Relaxed structures from a DFT study of Al(CH3CH(CH2)CH3)2Cl adsorbed on Al/Co-terminated CoAl(110)

They can include metastable forms and reference structures, such as a clean host or a free molecule. Learned potentials proposed many of the starting structures, and made any amorphous part.

A slab (Al57C8ClCo56H18), relaxed in rev-vdW-DF2 with the first 56 atoms held:
140
Lattice="13.9062 0 0 -4.6354 11.472 0 0 0 25" pbc="T T F"
Al 0 0 6
Al 6.953 0 6
Co 4.635 0.819 6
Co 11.589 0.819 6
Al 2.318 1.639 6
Al 9.271 1.639 6
Co 0 2.458 6
Co 6.953 2.458 6
Al 4.635 3.278 6
Al 11.589 3.278 6
Co 2.318 4.097 6
Co 9.271 4.097 6
Al 0 4.917 6
Al 6.953 4.917 6
Co -2.318 5.736 6
Co 4.635 5.736 6
Al 2.318 6.555 6
Al 9.271 6.555 6
Co 0 7.375 6
Co 6.953 7.375 6
Al -2.318 8.194 6
Al 4.635 8.194 6
Co 2.318 9.014 6
Co 9.271 9.014 6
Al 0 9.833 6
Al 6.953 9.833 6
Co -2.318 10.653 6
Co 4.635 10.653 6
Al 3.477 0 8.007
Al 10.43 0 8.007
Co 1.159 0.819 8.007
Co 8.112 0.819 8.007
Al 5.794 1.639 8.007
Al 12.747 1.639 8.007
Co 3.477 2.458 8.007
Co 10.43 2.458 8.007
Al 1.159 3.278 8.007
Al 8.112 3.278 8.007
Co -1.159 4.097 8.007
Co 5.794 4.097 8.007
Al 3.477 4.917 8.007
Al 10.43 4.917 8.007
Co 1.159 5.736 8.007
Co 8.112 5.736 8.007
Al -1.159 6.555 8.007
Al 5.794 6.555 8.007
Co 3.477 7.375 8.007
Co 10.43 7.375 8.007
Al 1.159 8.194 8.007
Al 8.112 8.194 8.007
Co -1.159 9.014 8.007
Co 5.794 9.014 8.007
Al -3.477 9.833 8.007
Al 3.477 9.833 8.007
Co 1.159 10.653 8.007
Co 8.112 10.653 8.007
Co 4.635 0.818 9.986
Co 11.581 0.822 9.996
Al 2.32 1.641 10.003
Al 9.277 1.641 10.033
Co -0.002 2.47 9.998
Co 6.951 2.46 9.996
Al 4.634 3.276 10.024
Al 11.587 3.277 10.014
Co 2.313 4.098 9.995
Co 9.274 4.104 9.994
Al -0.006 4.912 10.041
Al 6.944 4.909 10.019
Co 4.641 5.728 10.003
Co 11.582 5.738 10.014
Al 2.319 6.554 10.015
Al 9.27 6.574 10.016
Co 0.005 7.37 9.993
Co 6.953 7.364 9.989
Al -2.314 8.197 10.018
Al 4.636 8.195 10.013
Co 2.319 9.01 9.993
Co 9.275 9.011 9.997
Al 0.007 9.832 10.012
Al 6.947 9.829 10.006
Co -2.307 10.653 9.986
Co 4.631 10.657 9.993
Al -4.629 11.467 10.01
Al 2.319 11.469 10.012
Co 1.202 0.82 11.93
Co 8.1 0.815 11.943
Co 3.458 2.443 11.934
Co 3.489 7.368 11.938
Co -1.14 9.015 11.934
Co 5.791 9.02 11.931
Co 1.168 10.646 11.94
Co 8.105 10.607 11.929
Co 10.515 2.439 11.991
Co -1.193 4.016 12.001
Co 5.795 4.087 11.986
Co 1.172 5.742 11.951
Co 8.103 5.73 11.964
Co 10.448 7.404 11.983
Al 12.817 1.538 12.063
Al 5.786 1.619 12.09
Al 1.153 3.278 12.137
Al 8.136 3.273 12.071
Al 3.473 4.913 12.103
Al 10.356 4.989 12.067
Al -1.139 6.543 12.087
Al 5.81 6.57 12.124
Al 1.173 8.198 12.135
Al 8.088 8.171 12.107
Al 3.481 9.825 12.135
Al -3.472 9.862 12.085
Al -1.139 11.462 12.134
Al 5.795 11.462 12.133
Cl 11.288 3.605 13.838
H 5.755 3.961 13.912
H 10.452 7.666 13.935
Al 8.194 5.697 14.303
H 9.765 9.838 14.979
H 5.954 1.791 15.137
H 7.941 3.256 15.117
C 5.895 3.972 15.058
C 10.313 7.722 15.08
H 4.308 2.477 15.238
H 5.372 6.101 15.169
H -2.386 9.546 15.154
C 7.378 4.185 15.339
H 3.981 5.003 15.319
H -1.495 7.167 15.323
H 8.177 8.02 15.313
H 11.283 5.79 15.425
C 8.919 7.2 15.414
C 5.358 2.626 15.54
C -3.386 9.188 15.452
C 5.045 5.128 15.577
C -2.49 6.852 15.676
H 7.519 4.376 16.421
H 8.884 6.895 16.477
H -3.482 9.313 16.544
H 5.413 2.571 16.64
H 5.124 5.187 16.675
H -2.501 6.939 16.776

A slab (Al57C8ClCo56H18), relaxed in rev-vdW-DF2 with the first 56 atoms held:
140
Lattice="13.9062 0 0 -4.6354 11.472 0 0 0 25" pbc="T T F"
Al 0 0 6
Al 6.953 0 6
Co 4.635 0.819 6
Co 11.589 0.819 6
Al 2.318 1.639 6
Al 9.271 1.639 6
Co 0 2.458 6
Co 6.953 2.458 6
Al 4.635 3.278 6
Al 11.589 3.278 6
Co 2.318 4.097 6
Co 9.271 4.097 6
Al 0 4.917 6
Al 6.953 4.917 6
Co -2.318 5.736 6
Co 4.635 5.736 6
Al 2.318 6.555 6
Al 9.271 6.555 6
Co 0 7.375 6
Co 6.953 7.375 6
Al -2.318 8.194 6
Al 4.635 8.194 6
Co 2.318 9.014 6
Co 9.271 9.014 6
Al 0 9.833 6
Al 6.953 9.833 6
Co -2.318 10.653 6
Co 4.635 10.653 6
Al 3.477 0 8.007
Al 10.43 0 8.007
Co 1.159 0.819 8.007
Co 8.112 0.819 8.007
Al 5.794 1.639 8.007
Al 12.747 1.639 8.007
Co 3.477 2.458 8.007
Co 10.43 2.458 8.007
Al 1.159 3.278 8.007
Al 8.112 3.278 8.007
Co -1.159 4.097 8.007
Co 5.794 4.097 8.007
Al 3.477 4.917 8.007
Al 10.43 4.917 8.007
Co 1.159 5.736 8.007
Co 8.112 5.736 8.007
Al -1.159 6.555 8.007
Al 5.794 6.555 8.007
Co 3.477 7.375 8.007
Co 10.43 7.375 8.007
Al 1.159 8.194 8.007
Al 8.112 8.194 8.007
Co -1.159 9.014 8.007
Co 5.794 9.014 8.007
Al -3.477 9.833 8.007
Al 3.477 9.833 8.007
Co 1.159 10.653 8.007
Co 8.112 10.653 8.007
Al 6.952 -0.001 10.014
Co 4.637 0.821 9.994
Co 11.589 0.818 9.992
Al 2.325 1.639 10.009
Al 9.267 1.636 10.008
Co -0.006 2.475 10.004
Co 6.953 2.455 9.991
Al 4.637 3.278 10.014
Al 11.596 3.284 10.042
Co 2.319 4.101 9.99
Co 9.272 4.09 9.989
Al -0.001 4.918 10.034
Al 6.953 4.914 10.014
Co -2.307 5.728 10.005
Co 4.637 5.734 9.994
Al 2.324 6.559 10.014
Al 9.266 6.555 10.013
Co 0.003 7.375 9.99
Co 6.951 7.371 9.995
Al -2.319 8.201 10.012
Al 4.632 8.19 10.013
Co 2.317 9.014 9.992
Co 9.261 9.021 10.003
Al 0.001 9.835 10.014
Al 6.95 9.831 10.02
Co 4.631 10.649 9.987
Co -2.316 10.653 9.993
Al 9.271 11.468 10.02
Co 1.174 0.824 11.924
Co 8.11 0.819 11.937
Co 3.491 2.455 11.94
Co 5.802 4.09 11.937
Co 1.181 5.75 11.928
Co 8.104 5.725 11.947
Co 3.481 7.375 11.945
Co 10.429 7.371 11.929
Co -1.154 9.025 11.941
Co 5.78 9.005 11.933
Co 1.159 10.656 11.936
Co 10.442 2.452 11.969
Co 8.103 10.639 11.98
Al 3.481 0.003 12.14
Al 10.405 0.008 12.082
Al 5.797 1.638 12.136
Al 12.757 1.622 12.057
Al 1.205 3.26 12.089
Al 8.119 3.258 12.115
Co -1.12 4.116 12.079
Al 3.492 4.915 12.135
Al 10.411 4.913 12.059
Al -1.167 6.602 12.087
Al 5.789 6.55 12.138
Al 1.165 8.205 12.132
Al 8.107 8.177 12.123
Al -3.468 9.83 12.122
Al 3.471 9.83 12.129
H 7.794 11.053 13.849
Al 11.344 2.785 14.261
H 8.765 4.772 14.283
Cl -0.903 4.492 14.354
H -0.273 1.618 14.803
H 5.548 11.459 14.943
C 7.737 11.342 14.971
C 12.587 1.375 15.07
H 10.744 6.01 15.161
H -4.071 10.813 15.242
H 6.187 9.834 15.303
C 9.046 4.635 15.362
H 9.197 2.473 15.493
C 9.871 3.353 15.506
H 8.706 9.452 15.495
C 6.358 10.912 15.456
H 9.221 6.79 15.644
C 8.848 10.535 15.642
H 7.117 3.697 15.776
C 9.833 5.882 15.766
H 7.121 5.467 15.979
H 12.491 1.659 16.141
C 7.719 4.552 16.122
H 10.358 3.349 16.503
H 6.261 11.126 16.534
H 8.854 10.735 16.726
H 10.141 5.818 16.823
H 7.898 4.425 17.202

A slab (Al57C8ClCo56H18), relaxed in rev-vdW-DF2 with the first 56 atoms held:
140
Lattice="13.9062 0 0 -4.6354 11.472 0 0 0 25" pbc="T T F"
Al 0 0 6
Al 6.953 0 6
Co 4.635 0.819 6
Co 11.589 0.819 6
Al 2.318 1.639 6
Al 9.271 1.639 6
Co 0 2.458 6
Co 6.953 2.458 6
Al 4.635 3.278 6
Al 11.589 3.278 6
Co 2.318 4.097 6
Co 9.271 4.097 6
Al 0 4.917 6
Al 6.953 4.917 6
Co -2.318 5.736 6
Co 4.635 5.736 6
Al 2.318 6.555 6
Al 9.271 6.555 6
Co 0 7.375 6
Co 6.953 7.375 6
Al -2.318 8.194 6
Al 4.635 8.194 6
Co 2.318 9.014 6
Co 9.271 9.014 6
Al 0 9.833 6
Al 6.953 9.833 6
Co -2.318 10.653 6
Co 4.635 10.653 6
Al 3.477 0 8.007
Al 10.43 0 8.007
Co 1.159 0.819 8.007
Co 8.112 0.819 8.007
Al 5.794 1.639 8.007
Al 12.747 1.639 8.007
Co 3.477 2.458 8.007
Co 10.43 2.458 8.007
Al 1.159 3.278 8.007
Al 8.112 3.278 8.007
Co -1.159 4.097 8.007
Co 5.794 4.097 8.007
Al 3.477 4.917 8.007
Al 10.43 4.917 8.007
Co 1.159 5.736 8.007
Co 8.112 5.736 8.007
Al -1.159 6.555 8.007
Al 5.794 6.555 8.007
Co 3.477 7.375 8.007
Co 10.43 7.375 8.007
Al 1.159 8.194 8.007
Al 8.112 8.194 8.007
Co -1.159 9.014 8.007
Co 5.794 9.014 8.007
Al -3.477 9.833 8.007
Al 3.477 9.833 8.007
Co 1.159 10.653 8.007
Co 8.112 10.653 8.007
Al 6.952 -0.001 10.014
Co 4.638 0.82 9.994
Co 11.59 0.816 9.992
Al 2.326 1.64 10.008
Al 9.268 1.635 10.008
Co -0.006 2.475 10.005
Co 6.954 2.455 9.992
Al 4.637 3.278 10.014
Al 11.596 3.284 10.043
Co 2.319 4.101 9.99
Co 9.272 4.089 9.989
Al -0.001 4.917 10.036
Al 6.953 4.913 10.012
Co -2.308 5.726 10.006
Co 4.637 5.734 9.993
Al 2.324 6.559 10.014
Al 9.266 6.554 10.012
Co 0.003 7.375 9.99
Co 6.951 7.371 9.994
Al -2.319 8.2 10.012
Al 4.632 8.19 10.013
Co 2.317 9.014 9.992
Co 9.262 9.02 10.003
Al 0.001 9.835 10.014
Al 6.95 9.83 10.02
Co 4.631 10.648 9.987
Co -2.315 10.653 9.993
Al -4.635 11.468 10.019
Co 1.177 0.824 11.922
Co 8.111 0.819 11.937
Co 3.49 2.454 11.94
Co 5.803 4.09 11.935
Co 8.103 5.724 11.942
Co 1.182 5.75 11.929
Co 3.481 7.375 11.945
Co 10.429 7.368 11.929
Co -1.153 9.023 11.941
Co 5.781 9.004 11.933
Co 1.16 10.655 11.936
Co 10.442 2.447 11.969
Co 8.106 10.635 11.978
Al 3.483 0.002 12.139
Al 10.407 0.006 12.083
Al 5.798 1.638 12.136
Al 12.757 1.619 12.057
Al 1.204 3.262 12.09
Al 8.121 3.259 12.118
Co -1.122 4.111 12.08
Al 3.493 4.914 12.136
Al 10.408 4.911 12.065
Al 5.789 6.55 12.137
Al -1.166 6.598 12.088
Al 1.166 8.205 12.133
Al 8.108 8.174 12.122
Al -3.465 9.827 12.118
Al 3.471 9.829 12.129
H 7.845 11.016 13.828
Al 11.335 2.725 14.27
H 8.685 4.588 14.333
Cl -0.968 4.477 14.366
H -0.239 1.603 14.763
C 12.63 1.341 15.047
C 7.807 11.304 14.953
H 5.616 11.373 14.961
H 10.609 5.888 15.241
H -3.986 10.82 15.183
H 6.297 9.764 15.315
C 8.966 4.443 15.408
H 9.209 2.286 15.492
C 9.844 3.194 15.53
H 8.826 9.433 15.454
C 6.446 10.845 15.463
C 8.946 10.519 15.601
H 9.054 6.598 15.73
H 7.075 3.421 15.802
C 9.701 5.713 15.838
H 7.01 5.187 16.037
H 12.548 1.624 16.119
C 7.642 4.293 16.164
H 10.327 3.187 16.529
H 6.363 11.061 16.542
H 8.968 10.718 16.685
H 10.006 5.641 16.896
H 7.824 4.152 17.242

A slab (Al57C8ClCo56H18), relaxed in rev-vdW-DF2 with the first 56 atoms held:
140
Lattice="13.9062 0 0 -4.6354 11.472 0 0 0 25" pbc="T T F"
Al 0 0 6
Al 6.953 0 6
Co 4.635 0.819 6
Co 11.589 0.819 6
Al 2.318 1.639 6
Al 9.271 1.639 6
Co 0 2.458 6
Co 6.953 2.458 6
Al 4.635 3.278 6
Al 11.589 3.278 6
Co 2.318 4.097 6
Co 9.271 4.097 6
Al 0 4.917 6
Al 6.953 4.917 6
Co -2.318 5.736 6
Co 4.635 5.736 6
Al 2.318 6.555 6
Al 9.271 6.555 6
Co 0 7.375 6
Co 6.953 7.375 6
Al -2.318 8.194 6
Al 4.635 8.194 6
Co 2.318 9.014 6
Co 9.271 9.014 6
Al 0 9.833 6
Al 6.953 9.833 6
Co -2.318 10.653 6
Co 4.635 10.653 6
Al 3.477 0 8.007
Al 10.43 0 8.007
Co 1.159 0.819 8.007
Co 8.112 0.819 8.007
Al 5.794 1.639 8.007
Al 12.747 1.639 8.007
Co 3.477 2.458 8.007
Co 10.43 2.458 8.007
Al 1.159 3.278 8.007
Al 8.112 3.278 8.007
Co -1.159 4.097 8.007
Co 5.794 4.097 8.007
Al 3.477 4.917 8.007
Al 10.43 4.917 8.007
Co 1.159 5.736 8.007
Co 8.112 5.736 8.007
Al -1.159 6.555 8.007
Al 5.794 6.555 8.007
Co 3.477 7.375 8.007
Co 10.43 7.375 8.007
Al 1.159 8.194 8.007
Al 8.112 8.194 8.007
Co -1.159 9.014 8.007
Co 5.794 9.014 8.007
Al -3.477 9.833 8.007
Al 3.477 9.833 8.007
Co 1.159 10.653 8.007
Co 8.112 10.653 8.007
Al 0.001 0 10.009
Al 6.955 0.002 10.017
Co 4.636 0.821 9.997
Co 11.588 0.817 9.994
Al 2.318 1.639 10.011
Al 9.271 1.637 10.014
Co -0.002 2.459 9.988
Co 6.954 2.459 9.994
Al 4.637 3.28 10.015
Al 11.585 3.27 10.009
Co 2.314 4.109 10.002
Co 9.265 4.099 9.989
Al 0.003 4.914 10.015
Al 6.948 4.914 10.013
Co 4.634 5.738 9.993
Co 11.574 5.742 9.997
Al 2.319 6.558 10.024
Al 9.271 6.557 10.043
Co 0.007 7.376 9.982
Co 6.953 7.371 9.994
Al -2.327 8.191 10.039
Al 4.637 8.194 10.013
Co 2.322 9.016 9.989
Co 9.283 8.997 10.014
Al 0.009 9.841 10.002
Al 6.953 9.833 10.018
Co -2.311 10.649 9.991
Co 4.636 10.651 9.995
Co 1.155 0.824 11.926
Co 8.118 0.819 11.938
Co 10.428 2.448 11.941
Co 3.478 2.456 11.933
Co -1.176 4.093 11.921
Co 5.794 4.095 11.944
Co 8.086 5.721 11.935
Co 3.48 7.387 11.939
Co 5.783 9.012 11.943
Co 1.155 10.655 11.939
Co 8.125 10.653 11.934
Co 1.159 5.734 11.984
Al -1.145 6.56 12.009
Co -1.136 9.011 11.951
Al 5.795 1.639 12.13
Al 12.746 1.635 12.133
Al 1.158 3.266 12.106
Al 8.109 3.267 12.134
Al 3.487 4.914 12.124
Al 10.421 4.881 12.088
Al 5.782 6.555 12.137
Co 10.413 7.373 12.081
Al 1.158 8.215 12.094
Al 8.083 8.21 12.105
Al 3.475 9.84 12.133
Al -3.456 9.859 12.105
Al -1.161 11.461 12.135
Al 5.802 11.466 12.138
H 0.767 6.057 13.825
Al -1.477 8.505 14.324
H 3.172 0.294 14.367
Cl 10.476 7.13 14.398
H -1.303 5.036 14.8
C 0.591 6.122 14.979
H 0.114 3.994 15.098
H 0.588 10.623 15.124
H 2.674 6.716 15.248
H -3.231 10.179 15.186
C -0.341 4.969 15.334
H 2.406 4.952 15.326
C -0.015 7.482 15.294
H 0.79 8.245 15.329
C -2.163 10.031 15.437
C -1.443 11.379 15.419
C 1.98 5.934 15.591
H 5.154 0.782 15.826
C 0.026 11.269 15.821
H 1.42 1.085 15.9
C 2.462 0.975 16.24
H 2.958 1.956 16.153
H -0.428 7.437 16.323
H -0.56 4.989 16.415
H -2.155 9.633 16.473
H 1.914 5.993 16.69
H 0.121 10.838 16.832
H 2.442 0.696 17.306
